Relaxed structures from a DFT study of an O vacancy holding one H in amorphous In-Ga-Zn oxide (In:Ga:Zn = 2:3:1)

They can include metastable forms and reference structures, such as a clean host or a free molecule. Learned potentials proposed many of the starting structures, and made any amorphous part.

A periodic cell (Ga36HIn24O101Zn12, charge +1), relaxed in r2SCAN:
174
Lattice="12.9499 0 0 0 12.9499 0 0 0 12.9499" pbc="T T T"
O 7.84 6.327 0.031
O 11.725 9.663 0.004
In 11.564 3.206 0.239
O 0.243 6.966 0.198
Ga 0.307 12.881 0.337
O 0.245 1.889 0.537
Zn 9.983 10.397 0.477
O 6.334 8.797 0.601
O 4.973 0.742 0.704
Zn 9.475 5.564 0.741
O 6.738 11.39 0.979
In 6.483 5.156 1.222
O 1.497 11.613 1.171
O 3.07 5.516 1.422
O 10.089 2.055 1.514
O 2.609 2.477 1.536
Ga 8.318 2.503 1.547
In 2.997 0.216 1.58
In 12.189 8.379 1.606
O 9.497 11.987 1.563
O 5.437 3.354 1.654
O 12.1 12.621 1.802
O 12.44 4.306 1.863
In 1.072 5.743 1.917
O 10.339 6.811 1.869
O 1.922 8.45 1.894
Ga 7.782 12.465 1.976
In 3.925 7.715 2.113
Ga 6.619 9.818 2.142
O 8.24 4.274 2.163
O 10.185 9.524 2.267
O 7.422 1.193 2.502
Ga 10.862 0.787 2.599
Zn 5.512 1.422 2.6
O 5.623 6.476 2.552
In 0.753 2.496 2.664
In 3.671 3.938 2.769
O 4.925 9.559 2.816
O 7.7 8.428 3.035
O 12.923 6.968 3.118
Ga 9.493 8.007 3.053
In 0.544 11.665 3.128
O 4.285 12.564 3.128
O 1.628 0.589 3.261
Zn 11.426 5.743 3.265
O 12.822 9.631 3.252
Ga 9.611 11.03 3.311
O 7.638 11.175 3.403
O 12.012 1.879 3.626
O 1.629 4.216 3.652
Ga 1.582 8.743 3.77
Ga 4.078 10.852 3.812
Ga 6.701 7.106 3.891
O 4.412 2.183 4.003
O 10.192 12.696 4.012
Ga 8.475 4.24 4.068
O 3.102 7.673 4.092
O 2.262 10.602 4.172
O 9.245 2.485 4.423
Zn 3.161 0.788 4.514
O 8.096 6.065 4.497
O 10.596 7.542 4.5
O 4.443 4.811 4.589
O 10.277 4.875 4.558
O 9.97 10.121 4.853
O 6.984 3.43 4.956
In 11.178 3.013 5.115
In 11.828 9.216 5.141
Zn 6.9 11.635 5.217
O 12.569 11.628 5.208
Ga 5.164 3.285 5.302
O 5.825 7.668 5.375
O 5.013 11.051 5.383
Ga 1.446 4.343 5.551
In 3.974 6.551 5.603
O 0.852 8.778 5.631
Ga 7.979 1.984 5.664
Ga 9.599 6.491 5.681
Ga 11.034 12.65 5.681
O 6.938 0.511 5.848
O 12.579 4.296 6.045
O 2.515 2.97 6.061
O 2.572 0.13 6.178
O 1.963 6.015 6.161
In 1.409 11.348 6.277
O 11.223 1.382 6.431
O 8.767 8.052 6.538
Ga 9.434 9.979 6.611
O 7.591 10.319 6.591
Ga 6.897 8.408 6.691
Ga 1.115 7.479 6.904
O 5.309 2.759 7.069
Ga 4.383 10.735 7.061
O 10.073 11.818 7.05
Ga 2.118 1.626 7.212
O 8.649 2.536 7.338
O 11.186 9.444 7.268
O 9.983 5.858 7.394
O 2.705 10.25 7.426
Zn 5.85 0.806 7.461
O 12.365 7.033 7.507
O 4.446 5.966 7.593
Ga 12.095 5.157 7.67
O 5.457 9.291 7.661
H 0.639 1.695 7.832
Ga 4.957 4.24 8.182
O 6.987 7.24 8.21
O 0.528 11.804 8.182
O 5.205 12.027 8.151
In 10.469 1.938 8.31
Zn 6.713 10.742 8.327
O 2.135 7.785 8.409
Ga 8.799 6.942 8.468
In 11.534 11.243 8.479
O 0.744 4.863 8.626
O 2.985 1.093 8.808
O 11.367 3.786 8.827
Ga 7.62 2.734 8.886
Ga 11.607 8.081 8.896
O 3.368 3.877 9.003
In 5.064 7.719 9.032
O 7.059 0.978 9.06
In 2.529 5.815 9.072
O 6.467 4.103 9.245
O 11.431 0.394 9.325
O 9.738 8.44 9.25
In 2.097 9.716 9.454
O 12.679 9.474 9.608
O 8.043 10.963 9.609
In 1.121 0.2 9.678
Zn 0.218 3.528 9.877
Zn 4.317 12.712 9.895
O 9.103 2.852 10.008
O 8.659 5.889 10.025
Ga 3.215 2.475 10.139
O 4.028 9.167 10.112
O 4.525 6.096 10.25
O 11.669 6.674 10.255
O 2.576 11.722 10.252
Ga 7.497 12.629 10.308
Ga 9.236 9.806 10.4
In 10.365 4.806 10.468
O 10.715 10.963 10.543
O 1.296 2.124 10.641
In 6.686 5.695 10.712
O 4.7 1.61 10.791
O 6.512 7.892 10.985
Ga 10.863 12.924 11.048
O 1.84 6.162 11.072
O 5.917 12.087 11.064
O 8.936 0.195 11.301
Ga 12.495 10.206 11.395
O 12.384 4.386 11.527
Ga 0.048 6.16 11.453
O 1.371 9.685 11.631
O 12.642 12.219 11.623
Ga 9.085 2.087 11.711
O 10.902 1.68 11.833
O 3.162 3.475 11.942
In 4.891 9.091 11.968
O 8.912 9.332 12.141
In 3.58 5.606 12.16
Zn 2.408 11.308 12.203
O 5.636 4.745 12.291
O 9.813 4.168 12.447
O 2.203 0.465 12.549
In 5.29 2.579 12.537
Ga 7.62 8.075 12.475
Ga 1.9 2.302 12.63
O 7.588 2.372 12.776
Ga 5.45 12.099 12.824
O 3.71 7.643 12.905
Zn 1.811 8.295 12.88
O 4.141 10.832 12.888

A periodic cell (Ga36HIn24O101Zn12, charge +1), relaxed in HSE06:
174
Lattice="12.9499 0 0 0 12.9499 0 0 0 12.9499" pbc="T T T"
O 7.836 6.332 0.083
In 11.583 3.181 0.213
O 0.242 6.961 0.199
Ga 0.29 12.855 0.343
O 0.255 1.839 0.506
Zn 9.982 10.366 0.471
O 6.34 8.818 0.582
O 4.965 0.738 0.704
Zn 9.481 5.568 0.765
O 6.715 11.4 0.998
In 6.479 5.153 1.238
O 1.49 11.615 1.176
O 3.044 5.504 1.428
O 10.1 2.045 1.508
O 2.609 2.453 1.53
Ga 8.336 2.503 1.542
In 2.984 0.21 1.58
O 5.419 3.364 1.648
In 12.189 8.374 1.607
O 9.486 11.965 1.55
O 12.524 4.224 1.788
O 12.1 12.612 1.824
In 1.042 5.702 1.889
O 10.349 6.822 1.9
O 1.931 8.47 1.902
Ga 7.786 12.461 1.975
In 3.906 7.704 2.128
Ga 6.602 9.822 2.134
O 8.234 4.266 2.169
O 10.191 9.524 2.269
O 7.422 1.192 2.473
O 5.621 6.49 2.544
Ga 10.881 0.801 2.609
Zn 5.511 1.426 2.584
In 0.751 2.487 2.635
In 3.654 3.928 2.764
O 4.914 9.557 2.812
O 7.691 8.444 3.027
O -0.001 6.96 3.096
Ga 9.481 8.027 3.058
In 0.55 11.653 3.128
O 4.258 12.551 3.121
O 1.616 0.584 3.253
O 12.819 9.622 3.254
Ga 9.617 11.044 3.296
Zn 11.404 5.882 3.413
O 7.644 11.186 3.404
O 12.018 1.901 3.624
O 1.631 4.189 3.647
Ga 1.578 8.734 3.776
Ga 4.064 10.844 3.814
Ga 6.694 7.124 3.884
O 4.421 2.185 3.997
O 10.203 12.706 4.005
Ga 8.484 4.256 4.07
O 3.103 7.673 4.102
O 2.25 10.594 4.186
O 9.247 2.504 4.431
Zn 3.154 0.79 4.497
O 8.099 6.085 4.468
O 10.584 7.554 4.517
O 4.43 4.807 4.578
O 10.273 4.883 4.597
O 9.995 10.146 4.837
O 6.995 3.456 4.965
In 11.181 3.02 5.108
In 11.831 9.24 5.147
O 12.583 11.633 5.211
Zn 6.886 11.659 5.21
Ga 5.175 3.292 5.286
O 5.82 7.658 5.376
O 4.996 11.053 5.382
Ga 1.464 4.334 5.532
In 3.974 6.54 5.599
O 0.826 8.732 5.621
Ga 7.983 2.009 5.671
Ga 9.534 6.538 5.712
Ga 11.041 12.656 5.674
O 6.942 0.539 5.842
O 12.6 4.279 6.045
O 2.525 2.974 6.067
O 2.572 0.141 6.172
O 1.966 6.005 6.154
In 1.41 11.38 6.289
O 11.218 1.394 6.42
O 8.724 8.128 6.45
Ga 9.422 9.989 6.58
O 7.582 10.364 6.591
Ga 6.883 8.44 6.677
Ga 1.101 7.455 6.902
O 10.093 11.808 7.035
O 5.316 2.783 7.055
Ga 4.377 10.737 7.064
Ga 2.145 1.635 7.211
O 11.173 9.433 7.266
O 8.654 2.532 7.35
O 9.872 5.906 7.41
O 2.692 10.269 7.433
Zn 5.866 0.818 7.46
O 12.356 6.986 7.525
O 4.455 5.978 7.592
Ga 12.186 5.113 7.687
O 5.449 9.298 7.664
H 0.661 1.672 7.849
O 5.203 12.035 8.141
Ga 4.969 4.25 8.172
O 6.996 7.285 8.205
O 0.501 11.828 8.174
In 10.477 1.95 8.298
Zn 6.715 10.762 8.318
O 2.105 7.771 8.411
Ga 8.767 6.924 8.535
In 11.524 11.235 8.474
O 0.801 4.825 8.643
O 3.018 1.108 8.802
O 11.368 3.804 8.817
Ga 7.632 2.744 8.894
Ga 11.593 8.066 8.894
O 3.4 3.892 9.021
In 5.09 7.716 9.038
O 7.063 0.993 9.069
In 2.554 5.823 9.094
O 6.479 4.117 9.234
O 11.386 0.394 9.306
O 9.727 8.427 9.256
In 2.11 9.691 9.457
In 1.171 0.197 9.637
O 12.671 9.461 9.604
O 8.024 10.961 9.628
Zn 0.23 3.511 9.901
Zn 4.335 12.719 9.897
O 9.112 2.867 10.011
Ga 3.232 2.486 10.143
O 8.638 5.88 10.085
O 4.027 9.129 10.117
O 2.582 11.708 10.222
O 4.521 6.103 10.26
O 11.667 6.662 10.261
Ga 7.501 12.636 10.312
Ga 9.231 9.805 10.393
In 10.367 4.81 10.475
O 10.71 10.956 10.521
O 1.319 2.091 10.627
In 6.662 5.671 10.734
O 4.708 1.631 10.807
O 6.502 7.856 11
Ga 10.864 12.924 11.032
O 1.841 6.153 11.081
O 5.924 12.119 11.074
O 8.94 0.2 11.297
Ga 12.494 10.197 11.388
O 12.393 4.38 11.513
Ga 0.049 6.153 11.456
O 1.373 9.681 11.621
O 12.615 12.197 11.638
Ga 9.089 2.085 11.703
O 10.9 1.677 11.822
O 3.147 3.47 11.947
In 4.88 9.058 11.976
O 8.908 9.312 12.126
In 3.569 5.596 12.174
Zn 2.409 11.31 12.184
O 5.625 4.745 12.309
O 2.231 0.434 12.544
O 9.854 4.188 12.458
Ga 7.617 8.062 12.477
Ga 1.912 2.262 12.623
In 5.288 2.578 12.551
O 7.605 2.392 12.773
O 4.147 10.818 12.848
Ga 5.442 12.095 12.825
O 3.708 7.625 12.922
Zn 1.809 8.294 12.892
O 11.729 9.634 12.944

A periodic cell (Ga36HIn24O101Zn12, net moment 1 μB), relaxed in r2SCAN:
174
Lattice="12.9499 0 0 0 12.9499 0 0 0 12.9499" pbc="T T T"
O 11.722 9.658 0.002
In 11.669 3.086 0.121
O 0.205 6.898 0.197
O 0.391 1.694 0.335
O 7.995 6.417 0.282
Ga 0.053 12.8 0.338
Zn 9.948 10.382 0.444
O 6.284 8.779 0.634
O 5.173 0.815 0.806
Zn 9.655 5.604 0.837
O 6.665 11.39 0.887
O 1.416 11.734 1.04
In 6.607 5.231 1.331
O 10.207 2.082 1.545
O 2.647 2.426 1.546
O 3.058 5.543 1.469
O 9.428 11.987 1.495
In 3.035 0.217 1.582
Ga 8.448 2.543 1.633
In 12.146 8.337 1.582
O 12.662 4.075 1.682
O 5.515 3.45 1.773
In 1.031 5.654 1.879
O 1.885 8.501 1.864
Ga 7.706 12.493 1.857
O 12.016 12.594 1.883
O 10.453 6.872 2.018
In 3.883 7.705 2.107
Ga 6.572 9.857 2.133
O 8.366 4.307 2.233
O 10.149 9.561 2.224
O 7.522 1.208 2.532
In 0.792 2.431 2.631
O 5.597 6.496 2.603
Ga 10.871 0.846 2.704
Zn 5.616 1.507 2.651
In 3.667 3.942 2.769
O 4.875 9.541 2.789
Ga 9.493 8.112 3.137
O 7.688 8.472 3.054
In 0.556 11.606 3.08
O 4.251 12.504 3.127
O 0.093 6.942 3.163
O 12.759 9.591 3.228
Ga 9.544 11.092 3.239
O 1.632 0.528 3.273
O 7.554 11.231 3.341
Zn 11.465 6 3.638
O 12.07 1.877 3.702
O 1.641 4.142 3.684
Ga 1.474 8.621 3.748
Ga 3.993 10.795 3.792
Ga 6.698 7.151 3.903
O 4.422 2.165 4.007
O 10.136 12.721 4.025
Ga 8.538 4.268 4.125
O 3.048 7.654 4.08
O 2.178 10.557 4.166
Zn 3.187 0.74 4.505
O 9.274 2.489 4.497
O 8.097 6.093 4.498
O 4.375 4.798 4.617
O 10.597 7.574 4.599
O 10.306 4.897 4.681
O 9.886 10.075 4.723
O 7.006 3.442 4.888
In 11.205 3.013 5.182
In 11.802 9.33 5.168
O 12.523 11.602 5.161
Zn 6.784 11.72 5.179
Ga 5.204 3.304 5.256
O 4.948 10.967 5.342
O 5.772 7.656 5.369
Ga 1.498 4.259 5.567
In 3.936 6.564 5.595
O 0.78 8.686 5.619
Ga 7.934 1.992 5.699
Ga 11.015 12.673 5.678
O 6.786 0.582 5.85
Ga 9.478 6.581 5.771
O 2.483 2.834 6.104
O 12.639 4.256 6.085
O 2.748 0.018 6.21
O 1.953 5.951 6.203
In 1.353 11.401 6.277
O 8.625 8.175 6.367
O 11.264 1.368 6.485
Ga 9.317 9.987 6.478
O 7.484 10.391 6.535
Ga 6.809 8.442 6.677
Ga 1.068 7.421 6.909
O 9.985 11.761 6.907
O 5.354 2.865 7.019
Ga 4.297 10.68 7.009
O 11.078 9.4 7.24
Ga 2.513 1.516 7.337
O 8.598 2.564 7.356
O 2.6 10.248 7.436
Zn 5.657 0.847 7.539
O 9.766 5.969 7.462
O 4.434 6.053 7.593
O 12.336 6.928 7.56
O 5.362 9.255 7.632
Ga 12.227 5.056 7.744
O 0.277 11.928 8.037
Ga 5.009 4.337 8.11
O 5.176 11.917 8.085
O 6.962 7.333 8.248
In 10.401 1.96 8.333
Zn 6.699 10.744 8.276
O 2.067 7.729 8.433
In 11.35 11.197 8.451
Ga 8.698 6.915 8.626
O 3.773 1.176 8.705
O 11.196 3.874 8.745
O 0.804 4.7 8.713
O 7.096 0.911 8.945
Ga 7.537 2.711 8.915
Ga 11.541 8.023 8.905
O 3.467 3.886 8.981
O 6.566 4.258 9.093
In 2.541 5.766 9.112
In 5.026 7.746 9.061
O 10.78 0.174 9.247
O 9.687 8.423 9.278
H 12.636 1.734 9.399
In 1.03 0.345 9.473
In 2.023 9.653 9.457
O 12.614 9.462 9.564
O 7.9 10.925 9.69
Zn 4.196 12.427 9.752
Zn 0.327 3.258 9.884
O 9.013 2.86 10.069
O 3.994 9.222 10.123
O 2.376 11.765 10.094
Ga 3.665 2.506 10.166
O 8.627 5.934 10.206
O 4.503 6.11 10.27
O 11.663 6.629 10.288
Ga 7.355 12.645 10.3
Ga 9.122 9.764 10.425
In 10.348 4.789 10.48
O 1.821 2.058 10.607
O 10.625 10.869 10.593
In 6.623 5.669 10.714
O 5.343 2.124 10.759
O 6.487 7.867 11.046
O 5.714 12.195 11.007
Ga 10.66 12.818 11.039
O 1.855 6.153 11.102
O 8.731 0.145 11.423
O 12.49 4.242 11.423
Ga 0.063 6.049 11.44
Ga 12.439 10.192 11.361
O 1.336 9.708 11.601
O 12.515 12.199 11.588
Ga 9.002 2.021 11.723
O 10.807 1.569 11.838
In 4.868 9.103 11.997
O 3.36 3.49 12.064
Zn 2.361 11.415 12.11
In 3.603 5.612 12.218
O 8.858 9.306 12.169
O 5.703 4.922 12.422
O 2.838 0.432 12.464
Ga 2.128 2.152 12.546
O 9.994 4.262 12.505
Ga 7.595 8.041 12.545
In 5.428 2.699 12.689
O 4.073 10.845 12.85
Ga 5.328 12.181 12.801
O 7.687 2.517 12.893
O 3.662 7.659 12.901
Zn 1.763 8.303 12.862

A periodic cell (Ga36HIn24O101Zn12, net moment 1 μB), relaxed in HSE06:
174
Lattice="12.9499 0 0 0 12.9499 0 0 0 12.9499" pbc="T T T"
In 11.673 3.083 0.116
O 0.216 6.893 0.201
O 0.391 1.688 0.331
O 7.978 6.43 0.297
Zn 9.946 10.348 0.448
Ga 0.047 12.799 0.36
O 6.291 8.81 0.613
O 5.154 0.822 0.795
Zn 9.641 5.622 0.823
O 6.646 11.41 0.915
O 1.41 11.735 1.058
In 6.596 5.234 1.327
O 10.209 2.081 1.547
O 3.044 5.538 1.475
O 9.423 11.965 1.495
In 3.015 0.219 1.586
O 2.64 2.418 1.555
Ga 8.453 2.543 1.619
In 12.151 8.331 1.592
O 12.688 4.061 1.657
O 5.497 3.464 1.757
In 1.025 5.648 1.871
O 1.893 8.5 1.876
Ga 7.717 12.487 1.873
O 12.022 12.6 1.91
O 10.451 6.882 2.011
In 3.874 7.699 2.12
Ga 6.562 9.862 2.129
O 8.343 4.298 2.231
O 10.157 9.56 2.237
O 7.518 1.211 2.507
Zn 5.613 1.526 2.622
In 0.791 2.435 2.63
O 5.604 6.513 2.587
Ga 10.883 0.861 2.715
In 3.654 3.938 2.764
O 4.87 9.539 2.788
O 7.686 8.48 3.047
O 0.087 6.935 3.141
Ga 9.488 8.111 3.126
In 0.559 11.603 3.091
O 4.22 12.491 3.116
O 12.764 9.589 3.233
Ga 9.553 11.095 3.239
O 1.616 0.533 3.27
O 7.564 11.232 3.349
Zn 11.449 6.017 3.635
O 12.069 1.91 3.697
O 1.636 4.133 3.684
Ga 1.477 8.624 3.756
Ga 3.985 10.789 3.792
Ga 6.699 7.159 3.895
O 4.43 2.169 3.998
O 10.146 12.728 4.023
Ga 8.539 4.271 4.119
O 3.052 7.656 4.09
O 2.173 10.553 4.175
Zn 3.183 0.742 4.486
O 9.271 2.499 4.51
O 8.099 6.098 4.478
O 4.378 4.799 4.596
O 10.581 7.586 4.595
O 10.305 4.896 4.67
O 9.914 10.104 4.732
O 7.013 3.455 4.905
In 11.199 3.02 5.181
Ga 5.21 3.311 5.241
In 11.804 9.332 5.171
O 12.537 11.61 5.171
Zn 6.783 11.721 5.188
O 4.939 10.972 5.341
O 5.777 7.641 5.369
Ga 1.489 4.262 5.563
In 3.937 6.551 5.587
O 0.76 8.65 5.61
Ga 7.936 2.006 5.711
Ga 11.015 12.673 5.678
Ga 9.46 6.594 5.763
O 6.802 0.589 5.858
O 2.476 2.849 6.107
O 12.635 4.249 6.092
O 2.737 0.036 6.199
O 1.953 5.949 6.196
O 8.616 8.19 6.342
In 1.353 11.43 6.291
O 11.252 1.376 6.476
Ga 9.323 9.993 6.474
O 7.489 10.393 6.542
Ga 6.807 8.445 6.671
Ga 1.058 7.407 6.913
O 9.994 11.765 6.913
O 5.338 2.879 7.005
Ga 4.295 10.673 7.008
O 11.076 9.412 7.238
Ga 2.545 1.534 7.323
O 8.602 2.553 7.371
O 9.729 5.972 7.445
O 2.593 10.262 7.436
Zn 5.679 0.847 7.542
O 4.44 6.056 7.583
O 12.334 6.912 7.588
O 5.357 9.25 7.626
Ga 12.245 5.038 7.757
O 0.275 11.924 8.043
Ga 5.006 4.341 8.104
O 5.171 11.912 8.082
In 10.409 1.962 8.328
O 6.968 7.36 8.253
Zn 6.694 10.739 8.276
O 2.058 7.723 8.433
In 11.353 11.202 8.447
Ga 8.693 6.907 8.631
O 3.78 1.188 8.703
O 0.819 4.692 8.718
O 11.192 3.875 8.752
Ga 7.547 2.717 8.925
Ga 11.552 8.008 8.935
O 7.092 0.922 8.966
O 3.474 3.902 8.99
O 6.557 4.252 9.095
In 2.541 5.773 9.126
In 5.029 7.739 9.052
O 10.796 0.189 9.244
O 9.697 8.403 9.285
In 1.077 0.36 9.422
H 12.663 1.706 9.396
In 2.029 9.649 9.458
O 12.625 9.441 9.579
O 7.889 10.914 9.697
Zn 4.206 12.434 9.754
Zn 0.355 3.256 9.904
O 9.017 2.862 10.075
O 3.989 9.193 10.122
O 2.376 11.768 10.083
Ga 3.666 2.518 10.166
O 8.614 5.913 10.2
O 4.499 6.116 10.267
O 11.665 6.61 10.309
Ga 7.365 12.639 10.3
Ga 9.132 9.763 10.412
In 10.344 4.788 10.481
O 1.842 2.053 10.61
O 10.631 10.865 10.555
In 6.611 5.663 10.709
O 5.33 2.14 10.771
O 5.725 12.219 11.016
Ga 10.679 12.822 11.032
O 1.858 6.137 11.109
O 6.474 7.847 11.053
O 8.75 0.138 11.407
O 12.507 4.23 11.431
Ga 12.439 10.182 11.369
Ga 0.068 6.033 11.455
O 1.339 9.711 11.602
O 12.469 12.168 11.645
Ga 9.005 2.005 11.713
O 10.805 1.572 11.843
In 4.856 9.082 11.995
O 3.353 3.493 12.083
O 8.857 9.298 12.149
Zn 2.36 11.416 12.109
In 3.602 5.607 12.221
O 5.703 4.926 12.417
O 2.823 0.424 12.481
Ga 2.129 2.145 12.549
O 10.026 4.286 12.503
Ga 7.587 8.044 12.536
In 5.423 2.703 12.689
O 4.084 10.838 12.813
Ga 5.325 12.183 12.804
O 7.698 2.516 12.882
O 3.666 7.646 12.915
Zn 1.766 8.302 12.872
O 11.714 9.61 12.942

A periodic cell (Ga36HIn24O101Zn12, charge -1), relaxed in r2SCAN:
174
Lattice="12.9499 0 0 0 12.9499 0 0 0 12.9499" pbc="T T T"
In 11.689 3.055 0.11
O 0.21 6.877 0.197
O 0.44 1.671 0.275
Ga 0.03 12.799 0.35
O 8.046 6.474 0.387
Zn 9.946 10.363 0.444
O 6.264 8.789 0.638
O 5.245 0.881 0.762
Zn 9.705 5.616 0.844
O 6.627 11.412 0.878
O 1.421 11.761 1.038
In 6.648 5.256 1.351
O 3.054 5.533 1.436
O 2.647 2.436 1.503
O 9.421 11.974 1.481
In 3.026 0.24 1.594
O 10.245 2.089 1.583
In 12.156 8.322 1.59
Ga 8.489 2.546 1.669
O 12.676 4.05 1.673
O 5.55 3.485 1.753
O 1.865 8.503 1.849
Ga 7.7 12.498 1.833
In 1.032 5.639 1.872
O 12.027 12.613 1.921
O 10.482 6.875 2.046
In 3.883 7.726 2.085
Ga 6.557 9.875 2.127
O 10.15 9.565 2.229
O 8.405 4.307 2.25
O 7.553 1.205 2.543
Zn 5.653 1.552 2.615
In 0.799 2.43 2.626
O 5.591 6.513 2.596
In 3.682 3.947 2.728
Ga 10.895 0.862 2.755
O 4.857 9.555 2.775
Ga 9.496 8.117 3.144
O 7.689 8.488 3.052
In 0.568 11.61 3.089
O 4.261 12.515 3.098
O 0.11 6.93 3.166
O 12.754 9.593 3.234
Ga 9.534 11.099 3.23
O 1.643 0.547 3.288
O 7.545 11.241 3.329
O 1.655 4.13 3.672
Zn 11.48 6.012 3.675
Ga 1.458 8.611 3.743
O 12.09 1.891 3.75
Ga 3.981 10.817 3.776
O 4.429 2.183 3.948
Ga 6.705 7.16 3.892
O 3.037 7.653 4.049
O 10.119 12.729 4.034
Ga 8.548 4.27 4.143
O 2.17 10.552 4.156
Zn 3.198 0.793 4.53
O 8.109 6.099 4.476
O 9.257 2.513 4.593
O 4.349 4.817 4.584
O 10.598 7.585 4.612
O 10.328 4.904 4.711
O 9.888 10.091 4.718
O 6.973 3.453 4.823
In 11.204 3.007 5.24
Ga 5.17 3.319 5.226
In 11.804 9.347 5.182
O 12.514 11.627 5.163
Zn 6.779 11.74 5.177
O 4.962 10.952 5.308
O 5.769 7.648 5.351
Ga 1.55 4.197 5.567
In 3.917 6.582 5.564
O 0.758 8.619 5.604
Ga 10.979 12.673 5.7
O 6.751 0.601 5.849
Ga 7.859 2.061 5.776
Ga 9.471 6.588 5.777
O 2.564 2.765 6.049
O 12.69 4.193 6.119
O 1.958 5.907 6.213
O 2.847 12.921 6.203
O 8.589 8.179 6.314
In 1.345 11.462 6.293
O 11.179 1.358 6.538
Ga 9.297 9.969 6.464
O 7.469 10.397 6.537
Ga 6.785 8.452 6.664
Ga 1.047 7.373 6.911
O 9.949 11.741 6.913
O 5.392 2.937 6.98
Ga 4.264 10.703 6.964
O 11.052 9.372 7.23
Ga 2.491 1.485 7.376
O 2.576 10.227 7.394
Zn 5.676 0.827 7.544
O 8.412 2.605 7.458
O 9.713 5.969 7.465
O 4.434 6.134 7.558
O 12.329 6.849 7.588
O 5.313 9.252 7.576
Ga 12.259 4.964 7.789
Ga 5.055 4.43 8.022
O 0.239 11.789 8.057
O 5.152 11.879 8.081
O 6.953 7.41 8.279
Zn 6.663 10.715 8.276
In 10.185 1.945 8.352
O 2.038 7.712 8.441
In 11.296 11.172 8.461
Ga 8.664 6.891 8.646
O 3.996 1.233 8.681
O 11.145 3.818 8.745
O 0.814 4.617 8.771
O 7.157 0.818 8.933
O 3.54 3.942 8.929
Ga 11.535 7.962 8.927
O 6.633 4.431 8.962
In 4.962 7.777 9.017
Ga 7.286 2.685 9.137
In 2.525 5.753 9.127
In 1.053 0.466 9.213
O 10.735 0.184 9.25
O 9.684 8.388 9.276
In 1.976 9.698 9.422
O 12.601 9.386 9.592
O 7.812 10.842 9.742
Zn 4.138 12.432 9.702
H 12.613 1.635 9.819
Zn 0.388 3.168 9.966
Ga 3.836 2.556 10.083
O 8.908 2.853 10.125
O 3.961 9.249 10.105
O 2.319 11.809 10.057
O 8.627 5.957 10.255
O 4.475 6.158 10.269
O 11.66 6.571 10.304
Ga 7.346 12.586 10.313
Ga 9.099 9.716 10.423
In 10.32 4.754 10.478
O 10.592 10.831 10.542
O 2.011 2.091 10.584
O 5.677 2.479 10.579
In 6.592 5.701 10.664
O 5.657 12.336 11.007
Ga 10.662 12.791 11.042
O 1.861 6.076 11.13
O 6.486 7.875 11.067
O 8.722 0.087 11.447
O 12.517 4.199 11.441
Ga 12.415 10.156 11.366
Ga 0.062 6.002 11.457
O 1.326 9.726 11.601
Ga 8.988 1.958 11.736
O 12.391 12.115 11.692
O 10.781 1.541 11.87
O 3.554 3.428 12.043
In 4.86 9.098 11.974
Zn 2.355 11.441 12.063
In 3.638 5.596 12.219
O 8.848 9.299 12.177
O 5.76 4.989 12.427
O 2.956 0.403 12.467
Ga 2.223 2.12 12.485
O 10.034 4.28 12.521
In 5.553 2.737 12.642
Ga 7.585 8.039 12.569
Zn 1.756 8.309 12.847
O 4.063 10.835 12.815
Ga 5.274 12.213 12.795
O 7.732 2.511 12.931
O 3.652 7.66 12.888
O 11.689 9.579 12.937
